Relaxed structures: R-3m RbHoS2(10-14) on Fd-3m Ge(110)

2 cells of RbHoS2(10-14) on 3 of Ge(110), with [1-210] along [1-10]; the film is strained by −0.5% and −4.8% in the plane and +1.4% along its normal. The learned potential PET-MAD placed the film on the substrate, for up to three pairs of terminations. DFT then relaxed up to 6 Å on each side of the interface, with the rest of the substrate held and the rest of the film rigid, and the same atoms of each slab alone.

The interface (66 Ge, 6 H, 14 Ho, 14 Rb and 28 S atoms), relaxed in r2SCAN+rVV10:
128
Lattice="4.0008 0 0 0 16.974 0 0 0 56" pbc="T T F"
H 0.011 1.942 6.568
H 2.002 5.136 6.564
H 0.011 7.6 6.568
H 2.002 10.793 6.564
H 0.011 13.258 6.568
H 2.002 16.451 6.564
Ge 0.004 2.852 7.81
Ge 2.004 4.229 7.81
Ge 0.004 8.509 7.81
Ge 2.004 9.887 7.81
Ge 0.004 14.168 7.81
Ge 2.004 15.545 7.81
Ge 2.004 0.001 9.781
Ge 0.004 1.418 9.781
Ge 2.004 5.659 9.781
Ge 0.004 7.076 9.781
Ge 2.004 11.317 9.781
Ge 0.004 12.734 9.781
Ge 0.002 2.829 11.784
Ge 2.003 4.246 11.783
Ge 0.002 8.487 11.784
Ge 2.003 9.904 11.783
Ge 0.002 14.145 11.784
Ge 2.003 15.562 11.783
Ge 2 0 13.784
Ge 0 1.415 13.784
Ge 2 5.658 13.784
Ge 0 7.072 13.784
Ge 2 11.316 13.784
Ge 0 12.73 13.784
Ge 0 2.829 15.784
Ge 2 4.244 15.784
Ge 0 8.487 15.784
Ge 2 9.902 15.784
Ge 0 14.145 15.784
Ge 2 15.559 15.784
Ge 2 0 17.785
Ge 0 1.415 17.785
Ge 2 5.658 17.785
Ge 0 7.072 17.785
Ge 2 11.316 17.785
Ge 0 12.73 17.785
Ge 0 2.829 19.785
Ge 2 4.244 19.785
Ge 0 8.487 19.785
Ge 2 9.902 19.785
Ge 0 14.145 19.785
Ge 2 15.559 19.785
Ge 2 0 21.786
Ge 0 1.415 21.786
Ge 2 5.658 21.786
Ge 0 7.072 21.786
Ge 2 11.316 21.786
Ge 0 12.73 21.786
Ge 3.979 2.846 23.757
Ge 1.988 4.253 23.793
Ge 0.006 8.476 23.8
Ge 2.001 9.896 23.777
Ge 0.003 14.127 23.833
Ge 1.998 15.551 23.796
Ge 1.898 0.044 25.738
Ge 3.931 1.464 25.744
Ge 0.051 7.033 25.78
Ge 2.011 11.32 25.812
Ge 2.055 5.606 25.852
Ge 3.975 12.75 25.913
Ge 2.26 9.45 27.315
Ge 2.127 4.014 27.742
Ge 3.636 14.441 27.74
Ge 0.07 2.553 27.919
Ge 1.684 15.927 27.914
Ge 0.264 8.213 27.975
S 2.596 5.142 29.839
S 3.187 13.517 29.98
Rb 0.901 10.92 30.148
Ho 0.663 6.824 30.652
Ho 1.124 15.302 30.733
Rb 1.118 2.481 30.958
S 3.128 0.028 31.214
S 2.701 8.56 31.161
S 0.826 6.338 33.344
S 1.006 14.821 33.431
Rb 2.938 12.338 33.589
Ho 2.845 8.18 33.809
Ho 2.989 16.639 33.844
Rb 2.899 3.932 33.89
S 0.965 1.493 34.145
S 0.866 9.96 34.13
S 2.916 7.976 36.564
S 2.916 16.463 36.564
Ho 0.915 1.328 36.836
Rb 0.915 5.573 36.838
Ho 0.915 9.815 36.836
Rb 0.915 14.06 36.838
S 2.914 3.17 37.114
S 2.914 11.657 37.114
S 0.916 1.218 39.579
S 0.916 9.705 39.579
Ho 2.915 3.058 39.851
Rb 2.916 7.303 39.854
Ho 2.915 11.545 39.851
Rb 2.916 15.79 39.854
S 0.914 4.899 40.129
S 0.914 13.386 40.129
S 2.916 2.948 42.594
S 2.916 11.435 42.594
Rb 0.915 0.545 42.869
Ho 0.915 4.787 42.866
Rb 0.915 9.032 42.869
Ho 0.915 13.274 42.866
S 2.914 6.628 43.144
S 2.914 15.116 43.144
S 0.915 4.681 45.643
S 0.915 13.168 45.643
Ho 2.915 6.469 45.906
Ho 2.915 14.956 45.906
Rb 2.917 2.301 45.971
Rb 2.917 10.789 45.971
S 0.913 8.336 46.069
S 0.913 16.823 46.069
S 2.915 6.474 48.681
Ho 0.914 8.354 48.711
S 2.915 14.961 48.681
Ho 0.914 16.84 48.711
S 2.915 1.552 49.217
S 2.915 10.039 49.217
Rb 0.917 4.057 49.383
Rb 0.917 12.544 49.383

The strained slab of R-3m RbHoS2(10-14) alone (14 Ho, 14 Rb and 28 S atoms), relaxed in r2SCAN+rVV10:
56
Lattice="4.0008 0 0 0 16.974 0 0 0 33.6" pbc="T T F"
Rb 0.897 2.105 7.303
Rb 0.896 10.592 7.307
S 2.896 4.629 7.46
S 2.896 13.115 7.467
Ho 0.896 6.303 7.982
S 2.896 8.164 8.008
Ho 0.896 14.789 7.984
S 2.896 16.651 8.009
S 0.895 6.308 10.59
S 0.895 14.796 10.592
Rb 2.896 3.841 10.71
Rb 2.896 12.332 10.723
Ho 2.896 8.165 10.764
Ho 2.896 16.652 10.765
S 0.895 1.451 11.024
S 0.895 9.937 11.024
S 2.897 7.991 13.508
S 2.897 16.478 13.508
Ho 0.895 1.343 13.78
Rb 0.896 5.588 13.783
Ho 0.895 9.83 13.78
Rb 0.896 14.075 13.783
S 2.895 3.185 14.058
S 2.895 11.672 14.058
S 0.896 1.233 16.523
S 0.896 9.72 16.523
Ho 2.896 3.072 16.796
Rb 2.897 7.317 16.798
Ho 2.896 11.559 16.796
Rb 2.897 15.804 16.798
S 0.895 4.914 17.074
S 0.895 13.401 17.074
S 2.897 2.962 19.538
S 2.897 11.45 19.538
Rb 0.896 0.56 19.813
Ho 0.895 4.802 19.811
Rb 0.896 9.047 19.813
Ho 0.895 13.289 19.811
S 2.895 6.643 20.089
S 2.895 15.13 20.089
S 0.896 4.695 22.587
S 0.896 13.182 22.587
Ho 2.896 6.483 22.85
Ho 2.896 14.97 22.85
Rb 2.897 2.316 22.916
Rb 2.897 10.803 22.916
S 0.893 8.351 23.014
S 0.893 16.838 23.014
S 2.895 6.489 25.626
S 2.895 14.976 25.626
Ho 0.895 8.368 25.655
Ho 0.895 16.855 25.655
S 2.895 1.567 26.161
S 2.895 10.054 26.161
Rb 0.898 4.072 26.327
Rb 0.898 12.559 26.327
